Relaxed point defects in Y4Pt9Rh3 (R-3m)

Each is one defect in a periodic cell, named by the atoms that it adds and removes. Nearby atoms may have rearranged, and its site needn't be the most stable one. Unless it was free, the lattice is the bulk crystal's, which may come from another functional.

One interstitial B atom (BPt27Rh9Y12), relaxed in r2SCAN with the lattice free:
49
Lattice="5.348 9.2631 0 5.3597 -9.2698 -0.2257 0.1831 6.0697 -8.7916" pbc="T T T"
Pt 5.556 -0.192 -8.924
Pt 8.278 4.523 -8.924
Y 10.718 6.146 -8.931
Pt 3.182 7.389 -8.806
Pt 5.874 12.051 -8.806
Pt 4.962 9.47 -8.656
Rh 5.436 1.471 -6.792
Rh 4.098 3.793 -6.836
Rh 6.778 3.795 -6.792
Pt 4.101 -0.82 -6.734
Pt 8.095 6.097 -6.734
Pt 6.739 8.444 -6.708
Pt 6.757 -0.866 -6.613
Pt 9.462 3.82 -6.613
Pt 1.48 3.795 -6.468
Pt 2.787 6.059 -6.468
Pt 4.092 8.414 -6.377
Pt 5.441 10.751 -6.377
Y 8.119 1.472 -5.401
Y 5.491 -3.186 -5.191
Y 2.815 1.466 -5.211
Y 5.472 6.067 -5.211
Pt 5.366 3.061 -4.642
Rh 8.076 7.672 -4.595
Rh 0.215 3.053 -4.273
Rh 2.797 7.526 -4.273
Y 5.485 -0.097 -3.927
Y 8.161 4.537 -3.927
Y 5.46 9.182 -3.688
Y 2.871 4.502 -3.618
Rh 7.034 2.098 -2.843
Pt 4.106 -2.387 -2.531
Pt 5.432 -4.692 -2.355
Pt 6.765 -2.382 -2.355
Pt 8.269 -0.143 -2.421
Pt 2.814 -0.039 -2.433
Pt 9.592 2.148 -2.421
Pt 6.774 6.821 -2.433
Rh 4.297 2.107 -2.291
Rh 5.657 4.464 -2.291
Pt 1.625 2.338 -2.127
Pt 4.122 6.663 -2.127
B 6.067 2.656 -1.227
Y 2.81 -4.645 -0.189
Y 7.711 -4.468 -0.227
Pt 5.214 -3.027 -0.18
Y 5.414 -0.136 -0.189
Pt 7.717 1.704 -0.246
Pt 2.272 -1.328 -0.063
